Relaxed crystal structures

HoRhIn (P-62m), relaxed in r2SCAN:
{"group": "P-62m", "cell": {"a": 7.457, "c": 3.88}, "sites": [["Ho", "3f", 0.4062, 0, 0], ["Rh", "1a", 0, 0, 0], ["Rh", "2d", "1/3", "2/3", 0.5], ["In", "3g", 0.7428, 0, 0.5]]}

HoRhIn (P-62m), relaxed in PBEsol:
{"group": "P-62m", "cell": {"a": 7.425, "c": 3.818}, "sites": [["Ho", "3f", 0.4059, 0, 0], ["Rh", "1a", 0, 0, 0], ["Rh", "2d", "1/3", "2/3", 0.5], ["In", "3g", 0.7412, 0, 0.5]]}

SrIn (Fdd2), relaxed in r2SCAN:
{"group": "Fdd2", "cell": {"a": 10.087, "b": 25.97, "c": 8.411}, "sites": [["Sr", "16b", 0.101, 0.0701, 0], ["Sr", "16b", 0.1047, 0.3266, 0.7647], ["In", "16b", 0.1193, 0.2129, 0.962], ["In", "16b", 0.1247, 0.4648, 0.8014]]}

NdNiIn4 (Cmcm), relaxed in r2SCAN:
{"group": "Cmcm", "cell": {"a": 4.442, "b": 16.765, "c": 7.217}, "sites": [["Nd", "4c", 0, 0.3826, 0.25], ["Ni", "4c", 0, 0.726, 0.25], ["In", "4a", 0, 0, 0], ["In", "4c", 0, 0.5753, 0.25], ["In", "8f", 0, 0.189, 0.0482]]}

Pd3In (I4/mmm), relaxed in r2SCAN:
{"group": "I4/mmm", "cell": {"a": 4.122, "c": 7.527}, "sites": [["Pd", "2a", 0, 0, 0], ["Pd", "4d", 0, 0.5, 0.25], ["In", "2b", 0, 0, 0.5]]}
